Relaxed point defects in Al2GeTe (P-4m2)

Each is one defect in a periodic cell, named by the atoms that it adds and removes. Nearby atoms may have rearranged, and its site needn't be the most stable one. Unless it was free, the lattice is the bulk crystal's, which may come from another functional.

One Te vacancy (Al24Ge12Te11, charge +2), relaxed in r2SCAN:
47
Lattice="-4.2257 -8.4514 -5.986 4.2257 -8.4514 5.986 -8.4514 4.2257 5.986" pbc="T T T"
Te -6.356 -6.33 -2.995
Al -2.116 -12.704 -1.27
Al -6.365 -8.471 -1.291
Al -6.368 -4.2 -1.292
Al -2.112 -8.741 -1.033
Al -2.128 -3.939 -1.026
Ge -4.216 -12.679 -0.004
Ge -4.271 -8.427 -0.008
Ge -8.483 -4.261 -0.002
Ge -4.286 -4.243 0.007
Al -0.28 -14.779 1.027
Al -8.157 -2.108 1.024
Al -4.233 -10.569 1.233
Al -0.028 -10.541 1.279
Al -8.414 -6.361 1.259
Al -4.199 -6.341 1.273
Al -0.029 -6.341 1.275
Al -4.206 -2.105 1.257
Al -0.016 -2.127 1.272
Te -6.344 -10.556 2.968
Te 2.106 -10.55 2.987
Te -2.131 -10.546 2.99
Te -10.548 -6.356 2.975
Te -6.319 -6.357 2.987
Te -2.113 -6.339 3.002
Te -6.319 -2.118 3.006
Te -2.104 -2.13 2.992
Al -6.343 -12.636 4.693
Al -6.33 -8.477 4.696
Al -2.099 -8.444 4.739
Al 2.1 -8.426 4.724
Al -6.302 -4.264 4.705
Al -2.104 -4.229 4.739
Al -6.315 0.035 4.704
Ge -8.423 -8.397 5.977
Ge -4.243 -8.404 5.986
Ge 0.006 -8.45 5.999
Ge -8.399 -4.206 5.98
Ge -4.217 -4.223 5.986
Ge -8.412 -0.02 5.984
Ge -4.226 -0.001 5.983
Ge -8.432 4.189 5.979
Al -0.029 -6.332 7.233
Al -4.24 -2.113 7.219
Al -4.207 -6.31 7.257
Te -2.118 -6.314 8.983
Te -6.342 -2.116 8.964

One Te vacancy (Al24Ge12Te11, charge -2), relaxed in r2SCAN:
47
Lattice="-4.2257 -8.4514 -5.986 4.2257 -8.4514 5.986 -8.4514 4.2257 5.986" pbc="T T T"
Te -6.117 -6.331 -3.041
Te -2.138 -10.367 -2.928
Al -6.336 -8.385 -1.263
Al -6.326 -4.274 -1.253
Al -2.083 -12.588 -1.244
Al -2.117 -7.744 -1.198
Al -2.106 -4.908 -1.19
Ge -4.211 -12.673 -0.002
Ge -4.214 -8.42 -0.011
Ge -0.03 -8.43 0.01
Ge -12.647 -4.226 0.008
Ge -8.469 -4.214 -0.027
Ge -4.199 -4.23 -0.003
Ge -0.008 -4.236 0.003
Al 0.706 -14.796 1.169
Al -4.193 -10.541 1.234
Al -8.573 -6.319 1.235
Al -9.178 -2.129 1.153
Al 0.065 -10.558 1.253
Al -4.308 -6.325 1.269
Al 0.085 -6.333 1.281
Al -4.307 -2.124 1.262
Al 0.025 -2.115 1.26
Te -6.559 -2.118 2.921
Te 2.132 -10.755 3.042
Te -2.084 -10.576 2.994
Te -6.316 -10.55 2.983
Te -6.413 -6.281 2.974
Te -2.122 -6.349 3.001
Te -2.151 -2.105 3.003
Al -6.337 -12.766 4.682
Al 2.142 -8.546 4.738
Al -6.342 -8.364 4.698
Al -2.121 -4.23 4.733
Al -6.378 -4.14 4.714
Al -6.363 -0.066 4.694
Al -2.115 -8.469 4.751
Ge -8.423 -8.452 6
Ge -4.247 -8.482 5.987
Ge 0.02 -8.458 5.991
Ge -4.248 -4.225 5.98
Ge -4.246 0.006 5.97
Al -4.289 -6.358 7.223
Al 0.127 -6.338 7.245
Al -4.208 -2.107 7.236
Te -2.077 -6.385 8.906
Te -6.285 -2.108 9.032

One Te vacancy (Al24Ge12Te11, charge -1, atomic moments summing to 0.4 μB), relaxed in r2SCAN:
47
Lattice="-4.2257 -8.4514 -5.986 4.2257 -8.4514 5.986 -8.4514 4.2257 5.986" pbc="T T T"
Te -6.149 -6.323 -3.028
Te -2.138 -10.408 -2.936
Al -6.348 -8.395 -1.266
Al -2.117 -7.901 -1.283
Al -2.109 -4.735 -1.276
Al -2.079 -12.624 -1.226
Al -6.341 -4.25 -1.245
Ge -4.212 -12.676 -0.001
Ge -4.217 -8.406 -0.029
Ge -0.019 -8.415 -0.01
Ge -12.62 -4.23 0.021
Ge -8.488 -4.218 -0.002
Ge -4.21 -4.248 -0.011
Al -4.178 -10.54 1.215
Al -8.56 -6.334 1.241
Al -9.026 -2.123 1.249
Al -4.271 -2.126 1.243
Al 0.556 -14.795 1.273
Al 0.045 -10.544 1.253
Al -4.294 -6.331 1.276
Al 0.056 -6.335 1.29
Al 0.007 -2.128 1.262
Te -6.528 -2.122 2.908
Te 2.131 -10.718 3.034
Te -2.093 -10.568 2.997
Te -6.307 -10.544 2.965
Te -2.133 -6.356 3.013
Te -6.406 -6.3 2.974
Te -2.147 -2.11 3.002
Al -6.33 -12.739 4.669
Al -6.339 -8.39 4.69
Al -6.367 -4.154 4.698
Al -2.119 -4.233 4.733
Al -6.358 -0.057 4.682
Al -2.114 -8.479 4.766
Al 2.151 -8.513 4.76
Ge -8.402 -8.451 6.018
Ge -4.261 -8.474 5.999
Ge 0.024 -8.454 5.995
Ge -4.249 -4.221 5.974
Ge -8.458 -0.024 5.973
Ge -4.252 0.002 5.968
Al -4.278 -6.344 7.224
Al 0.104 -6.337 7.246
Al -4.212 -2.108 7.231
Te -2.086 -6.37 8.917
Te -6.291 -2.111 9.022

One Te vacancy (Al24Ge12Te11, charge -3, atomic moments summing to 0.2 μB), loosely relaxed in r2SCAN:
47
Lattice="-4.2257 -8.4514 -5.986 4.2257 -8.4514 5.986 -8.4514 4.2257 5.986" pbc="T T T"
Ge -4.214 -8.456 -5.97
Te -6.168 -6.332 -3.026
Te -2.133 -10.412 -2.937
Al -2.083 -12.603 -1.267
Al -6.34 -8.393 -1.261
Al -2.114 -7.645 -1.164
Al -6.34 -4.282 -1.243
Al -2.103 -4.977 -1.098
Ge -4.206 -12.677 -0.001
Ge 0.014 -12.677 0.021
Ge -4.208 -8.424 -0.034
Ge -0.031 -8.433 -0.012
Ge -8.469 -4.225 -0.011
Ge -4.21 -4.214 -0.003
Al 0.772 -14.801 1.11
Al -9.236 -2.133 1.109
Al -4.195 -10.538 1.224
Al 0.06 -10.547 1.242
Al -8.563 -6.334 1.246
Al -4.289 -6.326 1.241
Al 0.058 -6.335 1.25
Al -4.298 -2.117 1.269
Al 0.044 -2.122 1.26
Te -6.511 -2.108 2.931
Te 2.122 -10.72 3.026
Te -6.315 -10.552 2.989
Te -2.092 -10.575 2.994
Te -6.407 -6.278 2.974
Te -2.12 -6.345 2.995
Te -2.134 -2.109 2.994
Al -6.344 -12.747 4.711
Al 2.139 -8.544 4.722
Al -6.348 -8.372 4.715
Al -2.115 -4.226 4.733
Al -6.37 -4.144 4.708
Al -6.348 -0.061 4.7
Al -2.117 -8.462 4.756
Ge -4.245 -8.477 5.997
Ge 0.021 -8.452 5.991
Ge -4.242 -4.227 5.977
Ge -8.444 0.001 5.983
Ge -4.237 -0.003 5.978
Al -4.285 -6.352 7.229
Al -4.211 -2.114 7.241
Al 0.102 -6.339 7.259
Te -2.09 -6.383 8.918
Te -6.289 -2.123 9.027

One Ge vacancy (Al24Ge11Te12, charge -4), loosely relaxed in r2SCAN:
47
Lattice="-4.2257 -8.4514 -5.986 4.2257 -8.4514 5.986 -8.4514 4.2257 5.986" pbc="T T T"
Te -2.15 -10.557 -2.998
Te -6.308 -6.338 -3.021
Te -2.147 -6.349 -3.022
Al -2.05 -12.688 -1.286
Al -6.381 -8.427 -1.295
Al -2.084 -8.444 -1.29
Al -2.128 -4.23 -1.296
Al -6.48 -4.269 -1.224
Ge -8.707 -4.214 -0.11
Ge -4.188 -12.698 0.005
Ge 0.008 -8.454 0.043
Ge -4.229 -8.448 -0.029
Ge -4.285 -4.21 -0.02
Ge -0.048 -4.101 0.058
Al 0.006 -15.255 0.863
Al -0.009 -1.66 0.872
Al -8.524 -6.28 1.225
Al -4.234 -6.328 1.235
Al -8.488 -2.155 1.226
Al -4.198 -2.074 1.237
Al -4.262 -10.56 1.253
Al 0.073 -10.643 1.254
Al 0.053 -6.266 1.253
Te -6.351 -10.597 2.996
Te -2.102 -10.584 2.983
Te 2.13 -6.379 3.017
Te -6.354 -6.329 2.981
Te -2.104 -6.333 2.998
Te -6.344 -2.108 2.982
Te -2.076 -2.099 2.973
Al -6.323 -8.495 4.704
Al -6.33 -4.215 4.74
Al -2.097 -4.184 4.734
Al -6.409 0.056 4.706
Al -1.976 -8.476 4.78
Al -7.082 -12.688 5.239
Al 2.845 -8.462 5.246
Ge 0.25 -8.46 5.891
Ge -8.412 -8.584 6.038
Ge -4.168 -8.466 5.958
Ge -4.214 -4.222 6.016
Ge -4.267 0.024 5.975
Al -0.005 -6.403 7.244
Al -4.214 -6.375 7.268
Al -4.24 -2.071 7.269
Te -6.309 -6.308 9.002
Te -2.119 -6.303 8.983

One Ge vacancy (Al24Ge11Te12, charge +2), relaxed in r2SCAN:
47
Lattice="-4.2257 -8.4514 -5.986 4.2257 -8.4514 5.986 -8.4514 4.2257 5.986" pbc="T T T"
Te -2.167 -10.537 -3.043
Te -6.338 -6.365 -3
Te -2.158 -6.368 -3.032
Al -2.139 -12.656 -1.285
Al -6.38 -4.225 -1.276
Al -2.193 -4.237 -1.276
Al -6.345 -8.466 -1.241
Al -2.142 -8.465 -1.24
Ge -4.217 -12.671 0.004
Ge -4.248 -8.464 0.025
Ge -4.276 -4.24 0.012
Ge -8.465 -4.24 0.103
Al -0.03 -14.714 1.236
Al -0.035 -2.126 1.186
Al -4.222 -10.577 1.26
Al 0.011 -10.553 1.302
Al -8.465 -6.383 1.29
Al -4.234 -6.349 1.255
Al 0.002 -6.349 1.3
Al -8.455 -2.083 1.278
Al -4.239 -2.147 1.282
Te -6.362 -10.59 3.02
Te -2.107 -10.571 3.003
Te -6.336 -6.342 2.99
Te -2.103 -6.332 2.994
Te -6.347 -2.124 2.998
Te -2.095 -2.082 2.96
Al -6.278 -12.688 4.718
Al -6.256 -8.444 4.697
Al -2.054 -8.444 4.699
Al -6.327 -4.233 4.72
Al -2.084 -4.22 4.716
Al -6.324 -0.018 4.703
Al 2.105 -8.447 4.779
Ge -8.418 -8.412 5.878
Ge -8.476 -0.029 5.896
Ge -4.162 -8.446 5.989
Ge -8.449 -4.227 5.962
Ge -4.207 -4.209 5.956
Ge -4.235 -0.005 5.986
Ge 0.015 -8.448 6.088
Al -4.209 -6.318 7.202
Al -4.222 -2.119 7.219
Al 0.003 -6.297 7.269
Te -6.286 -6.321 9.012
Te -2.144 -6.328 9.005
Te -6.292 -2.125 9.014

One Ge vacancy (Al24Ge11Te12, charge -2), loosely relaxed in r2SCAN:
47
Lattice="-4.2257 -8.4514 -5.986 4.2257 -8.4514 5.986 -8.4514 4.2257 5.986" pbc="T T T"
Te -2.129 -10.566 -2.97
Te -6.36 -6.379 -2.95
Te -2.089 -6.362 -2.942
Al -2.092 -12.667 -1.276
Al -6.394 -8.524 -1.232
Al -2.097 -8.512 -1.249
Al -6.293 -4.261 -1.222
Al -2.053 -4.216 -1.225
Ge -4.244 -8.486 0.013
Ge -8.386 -4.265 0.04
Ge -4.183 -4.245 0.035
Ge -0.03 -12.896 0.066
Ge -8.475 -8.464 0.07
Ge -0.014 -8.384 0.063
Ge 0.014 -3.771 0.065
Al 0.018 -0.734 0.124
Al -0.021 -10.637 1.221
Al 0.018 -6.087 1.24
Al -0.01 -15.213 1.293
Al -4.26 -10.602 1.271
Al -8.489 -6.357 1.348
Al -4.23 -6.373 1.268
Al -8.446 -2.149 1.286
Al -4.189 -2.136 1.333
Te -2.122 -10.602 3.003
Te 2.102 -6.394 3.045
Te -2.112 -6.316 3.007
Te -6.337 -2.134 3.04
Te -2.081 -2.086 2.991
Te -6.363 -10.675 3.059
Te -6.341 -6.39 3.05
Al -2.125 -8.466 4.726
Al -2.134 -4.155 4.711
Al -6.299 -12.869 4.805
Al 2.117 -8.611 4.775
Al -6.375 -8.538 4.767
Al -6.356 -4.246 4.77
Al -6.362 0.024 4.767
Ge -4.236 -8.493 5.99
Ge -0.024 -8.513 5.981
Ge -4.227 -4.24 6.01
Ge 0.001 -4.241 5.965
Al -4.221 -6.372 7.234
Al 0.034 -6.375 7.189
Al -4.255 -2.139 7.29
Te -6.375 -6.41 8.914
Te -2.049 -6.41 8.907

One Ge vacancy (Al24Ge11Te12, charge -3, atomic moments summing to 0.4 μB), loosely relaxed in r2SCAN:
47
Lattice="-4.2257 -8.4514 -5.986 4.2257 -8.4514 5.986 -8.4514 4.2257 5.986" pbc="T T T"
Te -2.153 -10.573 -2.986
Te -2.176 -6.358 -3.035
Te -6.32 -6.31 -2.99
Al -2.038 -12.694 -1.276
Al -6.384 -8.428 -1.286
Al -2.094 -8.446 -1.283
Al -2.183 -4.219 -1.315
Al -6.54 -4.229 -1.221
Ge -8.772 -4.214 -0.055
Ge -4.173 -12.692 0.01
Ge 0.008 -8.457 0.03
Ge -4.236 -8.449 -0.025
Ge -4.327 -4.209 -0.017
Ge -0.083 -4.141 0.02
Al 0.057 -1.762 0.944
Al -0.064 -15.161 0.953
Al -8.539 -6.308 1.236
Al -4.248 -6.33 1.236
Al -8.503 -2.127 1.231
Al -4.187 -2.086 1.248
Al -4.26 -10.558 1.256
Al 0.077 -10.63 1.26
Al 0.041 -6.284 1.253
Te -6.356 -10.612 2.996
Te -2.096 -10.572 2.983
Te -6.365 -6.338 2.973
Te -2.1 -6.328 2.992
Te -6.35 -2.12 2.969
Te -2.058 -2.089 2.96
Al -6.279 -8.505 4.687
Al -6.325 -4.225 4.734
Al -2.076 -4.189 4.732
Al -6.422 0.028 4.693
Al -1.909 -8.466 4.755
Al -7.126 -12.777 5.184
Al 2.893 -8.367 5.182
Ge -4.115 -8.46 5.937
Ge 0.315 -8.452 5.938
Ge -8.373 -8.558 6.021
Ge -4.203 -4.218 6.001
Ge -4.282 0.015 5.963
Al -4.203 -6.372 7.248
Al 0.015 -6.377 7.262
Al -4.235 -2.074 7.261
Te -6.294 -6.301 8.997
Te -2.12 -6.323 8.983
Te -6.318 -2.141 9.001

One Ge vacancy (Al24Ge11Te12, charge +1, atomic moments summing to 0.4 μB), loosely relaxed in r2SCAN:
47
Lattice="-4.2257 -8.4514 -5.986 4.2257 -8.4514 5.986 -8.4514 4.2257 5.986" pbc="T T T"
Te -2.272 -6.388 -3.131
Te -6.392 -6.347 -3
Al -2.184 -4.224 -1.356
Al -2.137 -12.591 -1.28
Al -6.339 -8.5 -1.293
Al -2.152 -8.434 -1.273
Al -6.366 -4.214 -1.272
Ge -4.227 -12.663 0.007
Ge -4.259 -8.485 0.022
Ge -4.243 -4.239 -0.014
Ge -8.438 -4.264 0.087
Al 0.264 -1.998 0.926
Al -0.292 -14.848 1.001
Al -4.225 -6.352 1.232
Al -4.282 -10.59 1.307
Al 0.019 -10.504 1.34
Al -8.378 -6.398 1.288
Al -0.003 -6.321 1.282
Al -8.483 -2.122 1.288
Al -4.177 -2.138 1.258
Te -1.958 -2.056 2.834
Te -10.54 -6.297 2.927
Te -2.129 -10.545 3.015
Te -6.29 -6.387 3.017
Te -2.107 -6.32 2.986
Te -6.312 -2.183 2.97
Te 2.166 -10.402 3.104
Te -6.4 -10.731 3.158
Al -6.285 -8.506 4.725
Al -2.092 -8.423 4.723
Al -6.309 -4.248 4.735
Al -2.074 -4.17 4.676
Al -6.301 -0.098 4.688
Al -6.45 -12.967 5.021
Al 2.188 -8.155 4.998
Ge -8.434 -8.376 5.927
Ge -8.457 -4.205 5.944
Ge -8.475 -0.032 5.851
Ge -4.196 -8.456 6.028
Ge -4.182 -4.21 5.968
Ge -4.205 -0.039 5.987
Ge -0.021 -8.429 6.082
Al -4.236 -6.32 7.245
Al -0.06 -6.293 7.287
Al -4.183 -2.13 7.273
Te -2.155 -6.388 9.026
Te -6.316 -2.044 9.002

One Ge vacancy (Al24Ge11Te12, charge -1, atomic moments summing to 0.4 μB), loosely relaxed in r2SCAN:
47
Lattice="-4.2257 -8.4514 -5.986 4.2257 -8.4514 5.986 -8.4514 4.2257 5.986" pbc="T T T"
Te -2.154 -10.542 -3.033
Te -6.342 -6.402 -2.989
Te -2.126 -6.394 -3.003
Al -2.13 -12.643 -1.312
Al -2.116 -8.522 -1.26
Al -6.269 -4.27 -1.252
Al -2.094 -4.23 -1.271
Al -6.384 -8.534 -1.242
Ge -0.034 -12.815 -0.015
Ge -4.25 -8.494 0.018
Ge -0.022 -8.373 0.039
Ge -4.182 -4.248 0.031
Ge -8.453 -8.465 0.085
Ge -8.329 -4.267 0.066
Al 0.007 -0.985 0.174
Al -0.025 -15.105 1.189
Al -0.029 -10.6 1.243
Al -4.269 -10.608 1.281
Al -4.227 -6.376 1.259
Al 0.003 -6.124 1.273
Al -8.423 -2.144 1.294
Al -4.199 -2.144 1.336
Al -8.452 -6.36 1.359
Te -2.048 -2.07 2.942
Te -2.128 -10.601 3.005
Te 2.084 -10.6 2.951
Te -2.119 -6.317 3.011
Te -6.365 -10.686 3.099
Te -6.317 -6.375 3.057
Te 2.102 -6.407 3.067
Te -6.33 -2.132 3.055
Al -2.143 -8.464 4.723
Al -2.124 -4.146 4.7
Al -6.343 -8.518 4.751
Al -6.346 -4.239 4.78
Al -6.316 0.019 4.758
Al -6.262 -12.854 4.91
Al 2.062 -8.602 4.862
Ge -4.235 -8.484 6.017
Ge -0.079 -8.5 6.03
Ge -4.213 -4.224 6.01
Ge -0.005 -4.237 5.968
Ge -8.444 0.36 5.974
Al -4.209 -6.352 7.242
Al 0.011 -6.355 7.215
Al -4.244 -2.138 7.308
Te -2.066 -6.37 8.963

One Al vacancy (Al23Ge12Te12, charge -3), relaxed in r2SCAN:
47
Lattice="-4.2257 -8.4514 -5.986 4.2257 -8.4514 5.986 -8.4514 4.2257 5.986" pbc="T T T"
Te -6.246 -6.342 -3.052
Te -2.233 -6.347 -3.064
Te -2.149 -10.549 -3.016
Al -6.365 -8.375 -1.311
Al -2.083 -8.376 -1.327
Al -6.391 -4.305 -1.311
Al -2.092 -4.307 -1.342
Al -1.984 -12.611 -1.176
Ge -4.23 -4.222 -0.065
Ge -4.191 -12.687 -0.007
Ge -4.222 -8.463 -0.043
Ge 0.001 -8.452 0.011
Ge -8.485 -4.206 -0.01
Ge -0.014 -4.231 0.003
Ge -0.012 -16.629 0.223
Ge -0.009 -12.948 0.222
Al 0.014 -10.67 1.078
Al 0.006 -2.009 1.069
Al -8.487 -6.321 1.247
Al -4.236 -6.334 1.197
Al -4.211 -2.118 1.221
Al -4.248 -10.565 1.254
Al 0.045 -6.338 1.267
Al -8.549 -2.117 1.303
Te -6.346 -10.563 3.03
Te -2.098 -10.58 2.962
Te 2.088 -10.581 2.962
Te -6.33 -6.342 2.972
Te -2.115 -6.343 2.983
Te 2.115 -6.341 3.049
Te -6.328 -2.119 2.971
Te -2.091 -2.103 2.965
Al -2.114 -8.486 4.73
Al -6.339 -4.226 4.723
Al -2.091 -4.203 4.725
Al -6.346 -0.003 4.728
Al -6.472 -12.715 4.834
Al 2.245 -8.52 4.807
Al -6.467 -8.42 4.832
Ge -4.247 -8.47 5.971
Ge 0.032 -8.447 5.958
Ge -4.214 -4.231 5.994
Ge -4.225 -0.015 6.002
Al -4.236 -6.364 7.247
Al 0.073 -6.349 7.282
Al -4.237 -2.119 7.284
Te -2.104 -6.343 8.965

One Al vacancy (Al23Ge12Te12, charge -2, atomic moments summing to 0.5 μB), relaxed in r2SCAN:
47
Lattice="-4.2257 -8.4514 -5.986 4.2257 -8.4514 5.986 -8.4514 4.2257 5.986" pbc="T T T"
Te -2.225 -6.338 -3.052
Te -2.142 -10.544 -2.992
Te -6.245 -6.335 -3.049
Al -6.361 -8.36 -1.302
Al -2.092 -8.368 -1.31
Al -6.379 -4.319 -1.287
Al -2.093 -4.309 -1.31
Al -2.08 -12.672 -1.238
Ge -0.002 -12.841 0.041
Ge -8.45 -8.457 0.012
Ge -4.223 -8.454 -0.038
Ge -0.007 -8.491 0.011
Ge -8.466 -4.201 0.017
Ge -4.227 -4.226 -0.043
Ge -0.012 -4.191 0.016
Ge -0.005 -16.689 0.083
Al 0.007 -10.672 1.211
Al -4.222 -10.562 1.231
Al -4.234 -6.337 1.212
Al 0.014 -6.34 1.244
Al -4.218 -2.123 1.232
Al 0.002 -1.99 1.187
Al -8.489 -6.327 1.251
Al -8.536 -2.116 1.33
Te -6.328 -10.576 2.991
Te -2.107 -10.592 2.989
Te 2.104 -10.59 2.988
Te 2.101 -6.354 3.003
Te -6.335 -6.347 2.978
Te -2.116 -6.348 2.987
Te -6.328 -2.119 2.994
Te -2.103 -2.093 2.988
Al -2.107 -8.476 4.738
Al -6.344 -4.237 4.729
Al -2.099 -4.216 4.723
Al -6.346 0.005 4.738
Al -6.393 -12.686 4.782
Al -6.368 -8.467 4.76
Al 2.168 -8.476 4.765
Ge -4.225 -8.476 5.995
Ge 0.017 -8.444 5.987
Ge 0.011 -4.25 5.993
Ge -4.22 -4.234 5.986
Al -4.234 -6.356 7.244
Al 0.066 -6.35 7.306
Al -4.234 -2.117 7.252
Te -2.111 -6.344 8.974

One interstitial Te atom (Al24Ge12Te13, charge -2), loosely relaxed in r2SCAN:
49
Lattice="-4.2257 -8.4514 -5.986 4.2257 -8.4514 5.986 -8.4514 4.2257 5.986" pbc="T T T"
Te -6.257 -6.426 -3.128
Te -2.765 -6.265 -1.56
Al -2.184 -12.642 -1.419
Al -6.06 -4.324 -1.416
Al -6.274 -8.474 -1.234
Al -2.092 -8.674 -0.985
Al -2.008 -3.907 -0.916
Ge -8.157 -4.396 -0.25
Ge -8.398 -8.458 0.016
Ge -4.281 -8.643 0.191
Ge -4.249 -3.951 0.186
Al -0.23 -14.869 0.817
Al -4.01 -6.299 0.915
Al -8.126 -2.157 0.868
Al -0.021 -10.658 1.207
Al -8.338 -6.331 1.247
Al 0.013 -6.342 1.164
Al -0.036 -2.031 1.294
Al -4.351 -10.731 1.358
Te -10.513 -2.848 1.449
Al -4.407 -1.904 1.395
Te -2.11 -10.614 2.935
Te -6.237 -6.348 2.945
Te -2.076 -6.303 2.865
Te -10.551 -6.264 2.958
Te -2.169 -2.087 3.003
Te -6.406 -10.65 3.083
Te -6.474 -2.054 3.09
Al 1.927 -8.624 4.514
Al -2.144 -8.405 4.58
Al -6.377 -8.453 4.677
Al -6.324 -4.298 4.69
Al -2.128 -4.245 4.682
Al -6.282 0.095 4.741
Al -6.307 -12.594 5.004
Ge 4.001 -8.63 5.704
Ge -8.557 -8.425 5.81
Ge -4.207 -8.405 5.836
Ge -0.083 -8.42 5.905
Ge -0.01 -4.26 5.923
Ge -8.35 -4.304 6.048
Ge -4.218 -4.252 5.966
Ge -8.281 0.088 6.116
Al -4.154 -6.377 7.202
Al 0.006 -6.351 7.18
Al -4.216 -2.142 7.225
Te -6.348 -6.524 8.856
Te -2.067 -6.32 8.945
Te -6.363 -2.155 8.918

One interstitial Te atom (Al24Ge12Te13, charge -1, atomic moments summing to 0.4 μB), loosely relaxed in r2SCAN:
49
Lattice="-4.2257 -8.4514 -5.986 4.2257 -8.4514 5.986 -8.4514 4.2257 5.986" pbc="T T T"
Te -6.302 -6.431 -3.157
Te -2.872 -6.138 -1.741
Al -6.145 -4.324 -1.442
Al -2.151 -12.698 -1.348
Al -6.31 -8.45 -1.263
Al -2.128 -8.552 -1.048
Al -2.015 -3.875 -0.941
Ge -8.24 -4.358 -0.23
Ge -8.419 -8.451 0.002
Ge -4.292 -8.599 0.133
Ge -4.28 -4.044 0.146
Al -0.083 -14.892 0.919
Al -8.087 -2.109 0.884
Al -4.174 -6.328 1.102
Al -0.021 -10.632 1.199
Al -8.398 -6.333 1.239
Al 0.021 -6.348 1.19
Al -4.338 -10.699 1.315
Al 0.025 -2.064 1.315
Al -4.328 -1.967 1.361
Te -10.365 -2.956 1.678
Te -2.12 -10.603 2.922
Te -2.09 -6.306 2.881
Te -6.397 -10.639 3.048
Te -10.535 -6.323 3.018
Te -6.293 -6.348 2.951
Te -2.133 -2.092 2.99
Te -6.407 -2.06 3.054
Al 1.998 -8.582 4.559
Al -2.118 -8.417 4.584
Al -6.36 -8.467 4.683
Al -6.332 -4.262 4.688
Al -2.122 -4.236 4.679
Al -6.302 0.07 4.734
Al -6.324 -12.707 4.82
Ge 4.078 -8.611 5.776
Ge -4.193 -8.383 5.834
Ge -8.5 -8.46 5.878
Ge -0.052 -8.458 5.897
Ge -0.015 -4.27 5.935
Ge -8.39 -4.274 6.006
Ge -4.223 -4.233 5.95
Ge -8.305 0.065 6.1
Al -0.013 -6.376 7.164
Al -4.186 -6.349 7.191
Al -4.226 -2.128 7.212
Te -6.352 -6.451 8.871
Te -2.092 -6.347 8.929
Te -6.35 -2.156 8.935

One interstitial Ge atom (Al24Ge13Te12, charge +2), relaxed in r2SCAN:
49
Lattice="-4.2257 -8.4514 -5.986 4.2257 -8.4514 5.986 -8.4514 4.2257 5.986" pbc="T T T"
Te -2.093 -10.567 -2.963
Te -6.442 -6.332 -2.916
Te -2.092 -6.313 -2.937
Al -2.108 -12.709 -1.268
Al -6.352 -4.168 -1.251
Al -6.329 -8.478 -1.231
Al -2.103 -8.47 -1.23
Al -2.117 -4.169 -1.227
Ge -0.016 -16.858 0.032
Ge -4.213 -12.686 -0.001
Ge -8.439 -8.456 0.011
Ge -4.217 -8.451 0.005
Ge -8.508 -4.219 -0.015
Ge -4.242 -4.226 0.005
Ge -0.009 -4.206 0.025
Al -4.194 -10.568 1.222
Al -4.198 -6.34 1.229
Al -4.159 -2.118 1.249
Al 0.04 -10.533 1.262
Al -8.502 -6.35 1.257
Al -0.026 -6.325 1.262
Al 0.036 -2.107 1.293
Al -0.167 -14.753 1.388
Al -8.288 -2.126 1.375
Te -6.359 -10.594 2.93
Te -6.336 -6.239 2.923
Te -2.096 -10.58 2.963
Te -2.125 -6.346 2.993
Te 2.098 -6.333 2.978
Te -6.232 -2.113 3.043
Te -2.077 -2.107 3.003
Al -6.392 -12.846 4.595
Al -6.332 -8.304 4.582
Al -2.075 -8.483 4.681
Al 2.092 -8.406 4.702
Al -2.086 -4.235 4.711
Al -6.32 -4.216 4.759
Al -6.344 -0.019 4.769
Ge -6.336 -10.576 5.974
Ge -4.22 -8.504 5.952
Ge 0.005 -8.465 5.991
Ge -8.416 -8.446 5.983
Ge -8.439 -4.203 5.992
Ge -4.189 -4.246 5.977
Al -4.282 -6.358 7.217
Al -0.018 -6.346 7.212
Al -4.276 -2.131 7.21
Te -2.152 -6.452 8.918
Te -6.328 -6.317 8.988

One interstitial Ge atom (Al24Ge13Te12, charge +4), loosely relaxed in r2SCAN:
49
Lattice="-4.2257 -8.4514 -5.986 4.2257 -8.4514 5.986 -8.4514 4.2257 5.986" pbc="T T T"
Te -2.095 -10.604 -2.936
Te -6.339 -6.372 -2.921
Te -2.122 -6.444 -2.851
Al -2.341 -12.744 -1.381
Al -6.33 -8.509 -1.233
Al -6.33 -4.293 -1.187
Al -2.096 -8.628 -1.082
Al -2.1 -4.246 -1.114
Ge -0.031 -12.762 0.016
Ge -4.243 -8.47 0.049
Ge -8.495 -4.262 -0.039
Ge 0.027 -0.081 0.046
Ge -4.236 -4.262 0.06
Ge 0.024 -4.287 0.083
Ge -4.222 -12.724 0.15
Al -8.485 -6.363 1.228
Al -4.181 -10.559 1.29
Al -4.206 -6.369 1.287
Al -0.002 -6.398 1.317
Al -8.468 -2.272 1.332
Al -0.018 -2.181 1.322
Al -0.029 -14.956 1.376
Al 0.041 -10.555 1.366
Al -4.212 -2.189 1.353
Te -6.348 -10.629 2.938
Te -6.37 -6.302 2.944
Te -2.119 -6.396 3.046
Te -6.368 -2.133 3.019
Te -2.104 -10.65 3.052
Te 2.126 -10.546 3.141
Te -2.1 -2.172 3.057
Al -6.393 -8.462 4.438
Al -6.374 -12.693 4.709
Al -1.878 -8.519 4.67
Al -6.306 -4.252 4.72
Al -2.058 -4.279 4.745
Al -6.36 -0.042 4.766
Al 2.109 -8.411 4.86
Ge -4.213 -8.425 5.871
Ge -8.385 -4.27 6.033
Ge -4.192 -4.236 5.971
Ge -4.233 -0.015 5.966
Ge 0.031 -8.498 6.153
Ge -6.285 -8.591 7.121
Al -4.235 -2.124 7.208
Al -4.254 -6.272 7.315
Al -0.016 -6.381 7.36
Te -2.157 -6.388 9.018
Te -6.301 -2.184 9.011
